Relaxed surfaces of ThLa4SbTe4 (I4/m)

Miller indices refer to the conventional cell with roughly a = 10.2 Å, c = 6.4 Å. A slab's termination, or an adsorbate's site, needn't be the most stable one. Unless it was free, the lattice is the bulk crystal's, which may come from another functional.

A (310) slab (16 La, 4 Sb, 16 Te and 4 Th atoms), relaxed in r2SCAN+rVV10:
40
Lattice="6.4369 0 0 3.2185 16.0921 0 0 0 25.371" pbc="T T F"
Te 3.218 3.274 7.523
Te 0 0.002 7.556
Sb 6.436 6.443 7.588
Te 6.437 12.851 7.557
Te 3.219 9.606 7.656
La 3.219 0.012 8.037
La 6.436 3.266 8.056
Th 3.216 6.43 8.137
La 6.438 9.591 8.126
La 3.219 12.877 8.08
La 3.218 3.204 10.831
Th 3.22 16.078 10.826
La 6.437 6.396 10.856
La 6.437 12.919 10.871
La 3.219 9.661 10.984
Sb 3.219 0.011 11.156
Te 6.436 3.161 11.222
Te 3.218 6.433 11.248
Te 3.219 12.911 11.228
Te 6.437 9.648 11.3
Te 6.437 0.007 14.071
Te 3.219 3.222 14.123
Te 6.437 6.494 14.149
Te 6.437 12.837 14.143
Sb 3.218 9.645 14.215
La 6.437 16.087 14.387
La 6.437 3.26 14.515
La 3.219 6.451 14.54
Th 6.436 9.669 14.545
La 3.218 12.829 14.5
La 6.436 0.064 17.245
Th 3.221 3.225 17.234
La 6.437 6.39 17.315
La 3.218 9.644 17.334
La 6.436 12.871 17.291
Te 3.218 0.049 17.715
Sb 6.438 3.212 17.783
Te 3.219 6.382 17.848
Te 6.437 9.653 17.815
Te 3.218 12.896 17.814

A (001) slab (16 La, 4 Sb, 16 Te and 4 Th atoms), relaxed in r2SCAN+rVV10:
40
Lattice="10.1775 0 0 0 10.1775 0 0 0 25.2954" pbc="T T F"
Te 7.185 1.005 7.517
Te 1.005 2.993 7.517
Te 9.172 7.185 7.517
Te 2.993 9.172 7.517
Sb 5.089 5.089 7.677
La 4.1 2.064 8.027
La 8.113 4.1 8.027
La 2.064 6.078 8.027
La 6.078 8.113 8.027
Th 0 0 8.148
La 7.169 0.989 10.827
La 0.989 3.009 10.827
La 9.188 7.169 10.827
La 3.009 9.188 10.827
Th 5.089 5.089 10.919
Sb 0 0 11.214
Te 4.09 2.06 11.184
Te 8.117 4.09 11.184
Te 2.06 6.087 11.184
Te 6.087 8.117 11.184
Te 7.149 0.998 14.111
Te 0.998 3.029 14.111
Sb 5.089 5.089 14.082
Te 9.179 7.149 14.111
Te 3.029 9.179 14.111
Th 0 0 14.377
La 4.099 2.08 14.469
La 8.098 4.099 14.469
La 2.08 6.078 14.469
La 6.078 8.098 14.469
Th 5.089 5.089 17.148
La 7.153 0.989 17.269
La 0.989 3.024 17.269
La 9.189 7.153 17.269
La 3.024 9.189 17.269
Sb 0 0 17.618
Te 4.083 2.096 17.779
Te 8.082 4.083 17.779
Te 2.096 6.094 17.779
Te 6.094 8.082 17.779

A (110) slab (8 La, 2 Sb, 8 Te and 2 Th atoms), relaxed in r2SCAN+rVV10:
20
Lattice="6.4369 0 0 3.2185 7.1966 0 0 0 28.5322" pbc="T T F"
Te 6.437 1.421 7.655
La 3.218 1.586 8.069
Te 3.218 4.489 9.083
La 6.437 4.187 9.399
Th 6.437 0.061 10.609
Sb 6.437 7.144 10.642
La 3.218 2.846 12.01
Te 6.437 2.824 12.195
Te 3.218 5.749 13.506
La 6.437 5.793 13.467
Te 3.218 1.448 15.026
La 6.437 1.403 15.065
Te 6.437 4.373 16.338
La 3.218 4.351 16.522
Sb 6.437 0.052 17.89
Th 6.437 7.135 17.924
La 6.437 3.009 19.133
Te 3.218 2.708 19.449
La 3.218 5.611 20.463
Te 6.437 5.775 20.877

A (100) slab (12 La, 3 Sb, 12 Te and 3 Th atoms), relaxed in r2SCAN+rVV10 with the first 10 atoms held:
30
Lattice="6.4369 0 0 0 10.1775 0 0 0 29.8455" pbc="T T F"
Te 0 9.172 12.909
La 3.218 9.188 12.909
La 0 6.078 13.865
Te 3.218 6.094 13.865
Te 0 3.022 14.926
La 3.218 3.023 14.942
Th 0 0 15.931
Sb 3.218 0 15.931
Te 0 7.155 16.937
La 3.218 7.155 16.921
Te 3.218 4.073 7.687
La 0 3.882 8.07
Te 0 0.844 8.569
La 3.218 1.076 9.02
Te 3.218 8.071 9.7
La 0 8.174 9.993
Th 3.218 5.054 10.775
Sb 0 5.124 10.868
La 0 2.047 11.732
Te 3.218 2.082 11.937
Te 3.218 4.063 17.898
La 0 4.114 18.083
Te 0 0.987 18.923
La 3.218 1.014 19.02
La 0 8.076 19.888
Te 3.218 8.145 20.165
Th 3.218 5.026 20.775
Sb 0 5.252 21.223
La 0 2.265 21.756
Te 3.218 2.15 22.165
